Relaxed crystal structures

Sr2Cu3O4Cl2 (I4/mmm), relaxed in PBE:
{"group": "I4/mmm", "cell": {"a": 5.479, "c": 13.19}, "sites": [["Sr", "4e", 0, 0, 0.3629], ["Cu", "2a", 0, 0, 0], ["Cu", "4c", 0, 0.5, 0], ["O", "8h", 0.2525, 0.2525, 0], ["Cl", "4d", 0, 0.5, 0.25]]}

Sr3Fe2O5Cl2 (I4/mmm), relaxed in PBE:
{"group": "I4/mmm", "cell": {"a": 3.996, "c": 24.363}, "sites": [["Sr", "2b", 0, 0, 0.5], ["Sr", "4e", 0, 0, 0.3451], ["Fe", "4e", 0, 0, 0.0785], ["O", "2a", 0, 0, 0], ["O", "8g", 0, 0.5, 0.0895], ["Cl", "4e", 0, 0, 0.2031]]}

Sr3Fe4O8Cl2 (R-3), relaxed in PBE:
{"group": "R-3", "cell": {"a": 5.317, "c": 36.683}, "sites": [["Sr", "3a", 0, 0, 0], ["Sr", "6c", 0, 0, 0.1116], ["Fe", "6c", 0, 0, 0.3822], ["Fe", "6c", 0, 0, 0.2824], ["O", "6c", 0, 0, 0.3324], ["O", "18f", 0.3219, -0.004, 0.0629], ["Cl", "6c", 0, 0, 0.1937]]}

CsFe2O3Cl (R3m), relaxed in PBE:
{"group": "R3m", "cell": {"a": 6.03, "c": 17.042}, "sites": [["Cs", "3a", 0, 0, 0], ["Fe", "3a", 0, 0, 0.2699], ["Fe", "3a", 0, 0, 0.5525], ["O", "9b", 0.1677, 0.8323, 0.2485], ["Cl", "3a", 0, 0, 0.4127]]}

CsFe2O3Cl (R3m), relaxed in PBE:
{"group": "R3m", "cell": {"a": 6.188, "c": 17.326}, "sites": [["Cs", "3a", 0, 0, 0], ["Fe", "3a", 0, 0, 0.2783], ["Fe", "3a", 0, 0, 0.5597], ["O", "9b", 0.1684, 0.8316, 0.2582], ["Cl", "3a", 0, 0, 0.4214]]}

Rb4Fe4O7Cl2 (P-3), relaxed in PBE:
{"group": "P-3", "cell": {"a": 5.737, "c": 13.299}, "sites": [["Rb", "2d", "2/3", "1/3", 0.0511], ["Rb", "2d", "2/3", "1/3", 0.3457], ["Fe", "2c", 0, 0, 0.1391], ["Fe", "2d", "1/3", "2/3", 0.2192], ["O", "1a", 0, 0, 0], ["O", "6g", 0.2714, 0.3363, 0.1793], ["Cl", "2d", "1/3", "2/3", 0.3976]]}
